Relaxed surfaces of N3Be3Al (R3m)

Miller indices refer to the conventional cell with roughly a = 2.9 Å, c = 22.2 Å. A slab's termination, or an adsorbate's site, needn't be the most stable one. Unless it was free, the lattice is the bulk crystal's, which may come from another functional.

A (10-11) slab (5 Al, 15 Be and 15 N atoms), relaxed in r2SCAN with the first 11 atoms held:
35
Lattice="2.9495 0 0 -1.4747 7.3555 0 0 0 25.5869" pbc="T T F"
N 0 2.796 10.824
Be 0 1.15 11.015
Be 0 7.118 12.034
N 0 5.506 12.222
Be 0 2.773 12.541
N 0 0.715 12.781
Al 1.475 4.977 13.141
N 1.475 3.092 13.361
Be 1.475 1.446 13.553
Be 0 0.058 14.572
N 1.475 5.802 14.759
N 0 5.052 7.04
Be 0 6.561 7.294
Be 0 1.909 7.815
Al 1.475 4.413 7.785
N 0 0.171 7.965
N 1.475 2.469 8.269
Be 1.475 0.796 8.728
N 1.475 5.08 9.625
Be 1.475 6.728 9.559
Be 1.475 2.773 9.961
N 1.475 0.312 10.372
Al 0 4.702 10.573
Be 1.475 3.127 15.031
N 1.475 0.964 15.323
Al 0 5.28 15.675
N 0 3.408 15.85
Be 0 1.739 16.013
Be 1.475 0.37 17.073
N 0 6.097 17.443
Be 0 3.247 17.567
N 0 1.346 17.726
Al 1.475 5.331 18.143
Be 1.475 2.002 18.382
N 1.475 3.583 18.372

A (11-20) slab (7 Al, 21 Be and 21 N atoms), relaxed in r2SCAN:
49
Lattice="5.1087 0 0 1.7029 7.3061 0 0 0 22.7685" pbc="T T F"
N 5.201 5.002 6.724
Be 5.797 6.413 6.872
N 1.668 2.298 7.004
Al 1.601 4.077 6.966
N 5.157 0.213 7.236
Be 1.661 0.714 7.223
Be 5.197 1.914 7.251
Al 4.282 4.399 8.237
N 2.538 4.943 8.296
N 4.221 2.464 8.438
Be 2.544 2.17 8.499
Be 2.527 6.598 8.514
N 2.501 0.192 8.589
Be 4.184 0.729 8.58
N 5.062 4.961 9.839
Be 5.071 2.353 9.927
N 1.66 2.486 9.934
Al 1.691 4.375 9.865
Be 4.982 6.599 9.938
N 5.067 0.117 9.982
Be 1.637 0.809 9.994
N 2.514 0.132 11.384
Be 4.217 0.795 11.384
Be 2.523 2.333 11.384
N 4.214 2.484 11.384
Al 4.237 4.387 11.384
N 2.513 4.978 11.384
Be 2.416 6.608 11.384
N 5.067 0.117 12.787
Be 1.637 0.809 12.775
Be 5.071 2.353 12.842
N 1.66 2.486 12.834
Be 4.982 6.599 12.831
Al 1.691 4.375 12.904
N 5.062 4.961 12.929
N 2.501 0.192 14.179
Be 4.184 0.729 14.188
Be 2.544 2.17 14.269
N 4.221 2.464 14.33
Be 2.527 6.598 14.254
Al 4.282 4.399 14.532
N 2.538 4.943 14.473
N 5.157 0.213 15.532
Be 1.661 0.714 15.546
Be 5.197 1.914 15.517
N 1.668 2.298 15.765
Al 1.601 4.077 15.802
Be 5.797 6.413 15.897
N 5.201 5.002 16.045

A (01-12) slab (10 Al, 30 Be and 30 N atoms), relaxed in r2SCAN with the first 24 atoms held:
70
Lattice="5.899 0 0 0 7.5019 0 0 0 26.3583" pbc="T T F"
Be 1.475 5.819 10.911
Be 4.424 5.819 10.911
Al 0 3.431 11.228
Al 2.949 3.431 11.228
N 0 6.463 11.935
N 2.949 6.463 11.935
Be 0 0.979 12.406
Be 2.949 0.979 12.406
Be 1.475 6.89 12.909
Be 4.424 6.89 12.909
N 0 3.659 13.03
N 2.949 3.659 13.03
N 1.475 1.002 13.285
N 4.424 1.002 13.285
Be 0 5.24 13.399
Be 2.949 5.24 13.399
Al 1.475 2.851 13.716
Al 4.424 2.851 13.716
N 1.475 5.884 14.423
N 4.424 5.884 14.423
Be 1.475 0.399 14.893
Be 4.424 0.399 14.893
Be 0 6.31 15.397
Be 2.949 6.31 15.397
N 0 0.183 7.243
Be 0 6.132 7.228
Be 0 1.818 7.563
N 0 4.687 7.657
Be 2.949 2.658 7.888
N 2.949 4.554 8.022
Be 1.255 0.386 8.241
Be 4.644 0.386 8.241
N 1.485 2.086 8.321
N 4.414 2.087 8.321
Al 1.342 4.065 8.626
Al 4.557 4.065 8.625
Be 2.95 6.001 8.82
N 1.605 6.964 9.564
N 4.293 6.963 9.564
Be 1.498 1.635 9.995
Be 4.401 1.637 9.995
Be 5.898 7.37 10.36
N 1.456 4.218 10.492
N 4.443 4.218 10.492
Be 2.95 7.481 10.46
N 0 1.554 10.789
N 2.949 1.612 10.841
N 1.475 3.043 15.532
N 4.424 3.104 15.574
N 2.97 0.426 15.791
N 5.879 0.426 15.792
Be 1.475 4.657 15.839
Be 4.425 4.737 15.957
Al 2.951 2.258 16.212
Al 5.897 2.258 16.212
N 0.089 5.291 16.821
N 2.861 5.291 16.82
Be 3.032 7.214 17.39
Be 5.817 7.214 17.39
Be 1.475 5.852 17.566
N 0.039 2.556 18.11
N 2.91 2.556 18.11
Be 3.279 4.21 18.16
Be 5.57 4.21 18.16
N 1.475 7.305 18.185
N 4.424 7.482 18.372
Al 1.475 1.551 18.493
Al 4.424 1.757 18.651
Be 4.424 6.115 19.09
N 4.424 4.614 19.174

A (11-26) slab (8 Al, 24 Be and 24 N atoms), relaxed in r2SCAN with the first 22 atoms held:
56
Lattice="5.1087 0 0 1.7029 7.879 0 0 0 25.6675" pbc="T T F"
N 4.257 4.13 10.824
Al 1.703 0.69 11.026
Be 5.96 4.72 11.063
N 5.109 1.276 11.262
Be 4.257 6.051 11.6
N 5.96 6.257 11.683
Be 5.109 2.781 11.87
N 1.703 3.578 12.192
Al 4.257 0.138 12.394
Be 3.406 4.168 12.43
N 2.554 0.724 12.63
Be 1.703 5.499 12.967
N 3.406 5.705 13.051
Be 2.554 2.228 13.237
N 4.257 3.026 13.559
Be 0.851 3.616 13.798
Al 3.406 7.465 13.761
N 5.109 0.172 13.998
Be 4.257 4.947 14.335
N 5.96 5.153 14.418
Be 5.109 1.676 14.605
N 1.703 2.474 14.927
Be 3.838 6.317 7.302
N 3.451 7.807 7.572
Be 0.158 0.278 7.898
Al 1.835 1.676 8.199
N 5.196 2.112 8.21
N 4.466 5.2 8.156
Be 5.941 5.749 8.644
Be 5.222 3.782 8.789
Be 4.342 7.204 9.025
N 6.018 7.382 8.957
N 1.696 4.65 9.511
Be 3.439 5.164 9.626
Al 4.308 1.361 9.67
N 2.581 1.862 9.804
Be 1.77 6.601 10.324
N 3.429 6.81 10.32
Be 2.532 3.398 10.525
Be 3.331 2.946 15.114
Al 5.927 6.907 15.163
N 4.194 7.43 15.416
Be 1.692 4.183 15.697
N 3.415 4.516 15.812
Be 2.526 1.16 16.076
N 4.196 1.903 16.155
Be 4.495 3.524 16.647
Al 3.338 6.239 16.599
N 1.638 6.968 16.834
Be 5.19 0.782 16.945
N 5.93 4.102 17.25
N 1.561 1.245 17.629
Be 1.344 2.738 17.676
Al 5.737 5.817 17.814
N 4.141 6.399 18.302
Be 3.778 7.871 18.351
